Relaxed structures: In0.3125Ga0.6875As0.5625Sb0.4375/AlAs on In0.25Al0.75As(001)

Each layer is strained to the substrate's lattice, and an alloy is one quasirandom cell.

Bulk AlAs, strained in its (001) plane (AlAs), relaxed in r2SCAN+rVV10:
{"group": "I-4m2", "cell": {"a": 4.081, "c": 5.56}, "sites": [["Al", "2a", 0, 0, 0], ["As", "2d", 0, 0.5, 0.75]]}

A superlattice of the two layers (24 Al, 36 As, 18 Ga, 6 In and 12 Sb atoms), relaxed in r2SCAN:
96
Lattice="8.1614 0 0 0 8.1614 0 0 0 35.2568" pbc="T T T"
Ga 0.127 4.068 0.725
Ga 3.982 4.089 0.685
Ga 3.995 8.159 0.674
Ga 0.112 0.017 0.754
Sb 6.117 4.104 2.148
As 2.095 0.028 2.22
As 2.074 4.067 2.232
Sb 6.096 8.142 2.189
Ga 2.079 6.138 3.602
Ga 2.119 2.039 3.701
Ga 6.102 6.102 3.745
In 6 2.067 3.961
Sb 0.035 6.165 5.211
Sb 4.06 6.066 5.312
Sb 0.143 2.009 5.394
As 3.893 2.11 5.435
Ga 3.99 4.027 6.939
In 4.077 0.063 7.042
In 0.102 4.155 7.062
In 8.137 8.1 7.183
Sb 6.005 4.048 8.634
As 2.186 4.165 8.566
As 2.078 8.073 8.67
As 6.064 0.034 8.777
Ga 2.163 6.096 10.045
In 2.061 2.065 10.111
Ga 5.992 6.18 10.168
Ga 6.105 1.987 10.276
Sb 0.055 6.1 11.583
As 4.016 6.13 11.618
As 4.116 2.029 11.71
As 8.134 2.037 11.679
Ga 4.012 4.102 13.04
Ga 0.12 0.068 13.12
Ga 0.098 3.99 13.137
Ga 3.987 8.137 13.059
Sb 6.112 8.11 14.55
As 2.078 0.031 14.604
As 2.087 4.042 14.584
Sb 6.103 4.122 14.572
Ga 2.051 6.113 15.959
Ga 2.125 2.042 16.083
Ga 6.135 6.123 16.17
In 5.976 2.028 16.31
Sb 0.065 6.117 17.668
Sb 4.033 6.119 17.66
Sb 0.121 2.039 17.756
As 3.895 2.035 17.818
Al 4.023 0.06 19.246
Al 4.026 4.014 19.245
Al 0.038 4.098 19.332
Al 0.04 8.14 19.33
As 6.093 0.009 20.632
As 6.093 4.069 20.635
As 2.057 4.087 20.73
As 2.056 8.152 20.732
Al 6.094 6.12 22.033
Al 2.038 2.039 22.1
Al 6.115 2.039 22.052
Al 2.055 6.119 22.112
As 8.138 6.12 23.441
As 4.089 2.039 23.466
As 8.146 2.039 23.459
As 4.095 6.12 23.48
Al 8.151 4.084 24.844
Al 8.151 8.157 24.845
Al 4.085 0.002 24.858
Al 4.086 4.077 24.858
As 6.122 0.001 26.243
As 2.036 4.082 26.236
As 6.122 4.08 26.243
As 2.036 8.161 26.237
Al 2.039 2.041 27.632
Al 6.121 2.041 27.627
Al 2.04 6.121 27.632
Al 6.121 6.121 27.626
As 4.088 2.042 29.021
As 8.154 2.041 29.015
As 4.088 6.121 29.018
As 8.155 6.122 29.015
Al 8.15 0.002 30.402
Al 4.095 4.084 30.413
Al 8.151 4.081 30.402
Al 4.097 8.16 30.41
As 2.039 0.002 31.76
As 2.036 4.081 31.765
As 6.131 4.086 31.827
As 6.13 8.16 31.828
Al 2.041 2.039 33.14
Al 2.029 6.126 33.137
Al 6.132 2.043 33.222
Al 6.139 6.123 33.236
As 4.046 2.045 34.549
As 4.033 6.122 34.539
As 0.05 2.036 34.575
As 0.058 6.13 34.599
